Relaxed point defects in ZnAl2GeN4 (I-42m)

Each is one defect in a periodic cell, named by the atoms that it adds and removes. Nearby atoms may have rearranged, and its site needn't be the most stable one. Unless it was free, the lattice is the bulk crystal's, which may come from another functional.

One interstitial Co atom (Al20CoGe10N40Zn10, atomic moments summing to 1 μB), loosely relaxed in r2SCAN:
81
Lattice="-4.4615 0 8.7258 -8.923 4.4615 0 -6.6923 -6.6923 -4.3629" pbc="T T T"
Zn -15.604 -2.223 -4.35
N -7.877 -5.512 -3.211
N -9.97 -3.431 -3.227
Al -11.148 -0.037 -2.309
Al -11.156 -4.462 -2.183
Al -6.697 -4.465 -2.188
Al -8.898 -2.259 -2.208
Al -13.376 -2.223 -2.179
N -12.251 1.178 -1.334
N -14.595 -1.205 -1.151
N -10.078 -1.243 -1.209
N -7.742 1.196 -1.153
N -10.112 -5.624 -1.122
N -12.205 -3.281 -1.145
N -7.728 -3.286 -1.143
N -5.662 -1.173 -1.149
Zn -13.371 -4.452 0.024
Zn -8.913 -4.456 0.012
Ge -11.133 -2.272 -0.004
Ge -15.628 -2.238 0.021
Ge -6.71 -2.212 0.003
Zn -13.59 -0.004 0.04
Zn -8.875 0.001 -0.014
Zn -4.484 0.018 -0.009
Co -11.346 0.22 -0.019
Ge -6.699 2.239 0.004
Ge -11.16 2.325 0.083
N -5.654 1.191 1.148
N -14.569 -3.275 1.159
N -10.089 -3.284 1.162
N -5.693 -3.248 1.183
N -16.666 -1.181 1.163
N -12.179 -1.221 1.205
N -7.745 -1.173 1.16
N -3.306 -1.108 1.186
N -7.731 3.291 1.156
N -10.015 1.2 1.256
Al -11.156 -4.463 2.185
Al -17.859 -2.23 2.188
Al -13.388 -2.233 2.198
Al -8.926 -2.218 2.195
Al -4.455 -2.229 2.183
Al -15.638 0.007 2.211
Al -6.69 0.01 2.193
Al -2.23 0.032 2.217
Al -8.881 2.254 2.227
Al -11.139 0.032 2.288
N -9.98 -5.508 3.215
N -16.809 -3.42 3.209
N -12.344 -3.426 3.219
N -7.89 -3.406 3.235
N -14.434 -1.041 3.222
N -5.506 -1.04 3.22
N -7.845 1.061 3.25
N -9.978 3.421 3.237
N -9.957 -1.046 3.251
N -12.344 1.072 3.251
Zn -15.611 -2.257 4.34
Ge -13.387 -4.477 4.36
Ge -8.942 -4.462 4.361
Zn -11.164 -2.237 4.351
Zn -6.697 -2.215 4.36
Ge -13.379 0.003 4.364
Ge -8.908 0.019 4.374
Ge -4.468 0.006 4.372
Zn -11.163 2.251 4.39
N -10.001 -3.419 5.493
N -16.811 -1.087 5.456
N -12.329 -1.05 5.499
N -7.873 -1.031 5.508
N -5.511 1.048 5.522
N -14.422 1.056 5.483
N -9.973 1.055 5.511
N -12.356 3.419 5.526
Al -8.958 -2.209 6.501
Al -11.162 0.012 6.536
Al -8.928 2.231 6.548
Al -6.698 0.004 6.551
Al -13.411 2.23 6.559
N -5.653 -1.164 7.605
N -7.748 1.181 7.577

One interstitial Co atom (Al20CoGe10N40Zn10, charge +2, atomic moments summing to 2.7 μB), relaxed in r2SCAN:
81
Lattice="-4.4615 0 8.7258 -8.923 4.4615 0 -6.6923 -6.6923 -4.3629" pbc="T T T"
N -7.885 -5.527 -3.215
N -9.974 -3.411 -3.221
Al -11.155 -4.473 -2.185
Al -6.738 -4.467 -2.203
Al -13.377 -2.281 -2.212
Al -8.925 -2.246 -2.178
Al -11.116 -0.001 -2.204
N -14.619 -1.246 -1.198
N -12.146 1.237 -1.196
N -7.738 1.182 -1.155
N -10.109 -5.644 -1.143
N -12.199 -3.286 -1.142
N -7.745 -3.287 -1.137
N -10.101 -1.184 -1.146
N -5.641 -1.181 -1.14
Zn -13.382 -0.005 -0.514
Zn -8.931 -4.473 -0.005
Ge -15.632 -2.258 0.018
Ge -11.11 -2.276 -0.021
Ge -6.733 -2.191 -0.021
Zn -8.913 0.009 -0.016
Zn -4.467 0.014 -0.003
Ge -6.692 2.217 -0.005
Ge -11.13 2.257 0.014
Zn -8.918 4.456 0.007
N -14.575 -3.305 1.147
N -16.681 -1.201 1.147
N -3.272 -1.165 1.144
N -10.084 1.194 1.14
N -5.646 1.181 1.146
N -7.737 3.264 1.132
N -10.089 -3.289 1.159
N -5.733 -3.196 1.223
N -12.115 -1.271 1.22
N -7.753 -1.173 1.154
Co -13.386 -0.003 1.758
Al -11.13 -4.477 2.202
Al -13.367 -2.394 2.214
Al -17.859 -2.248 2.192
Al -8.92 -2.23 2.195
Al -4.48 -2.071 2.212
Al -15.771 0.006 2.216
Al -10.995 -0.01 2.208
Al -6.71 0.024 2.184
Al -2.228 0.006 2.194
Al -8.91 2.244 2.184
N -9.957 -5.52 3.236
N -16.798 -3.42 3.215
N -14.404 -1.027 3.184
N -12.361 1.021 3.174
N -7.881 1.063 3.222
N -9.977 3.407 3.219
N -12.308 -3.461 3.267
N -7.912 -3.398 3.272
N -9.93 -1.064 3.265
N -5.537 -0.994 3.255
Ge -13.397 -4.491 4.381
Ge -8.944 -4.469 4.398
Zn -15.643 -2.266 4.376
Zn -11.142 -2.242 4.378
Zn -6.696 -2.211 4.373
Ge -13.371 -0.003 4.441
Ge -8.895 0.017 4.383
Ge -4.462 0.03 4.388
Zn -6.683 2.215 4.363
Zn -11.134 2.253 4.383
N -16.786 -1.051 5.522
N -12.324 -1.064 5.526
N -7.856 -1.025 5.519
N -9.984 1.043 5.502
N -14.423 1.064 5.507
N -5.502 1.064 5.531
N -12.339 3.407 5.501
N -9.972 -3.42 5.55
Al -8.92 -2.185 6.519
Al -11.148 0.004 6.552
Al -6.68 0.011 6.559
Al -13.38 2.244 6.555
Al -8.936 2.212 6.55
N -5.636 -1.176 7.587
N -7.746 1.182 7.581
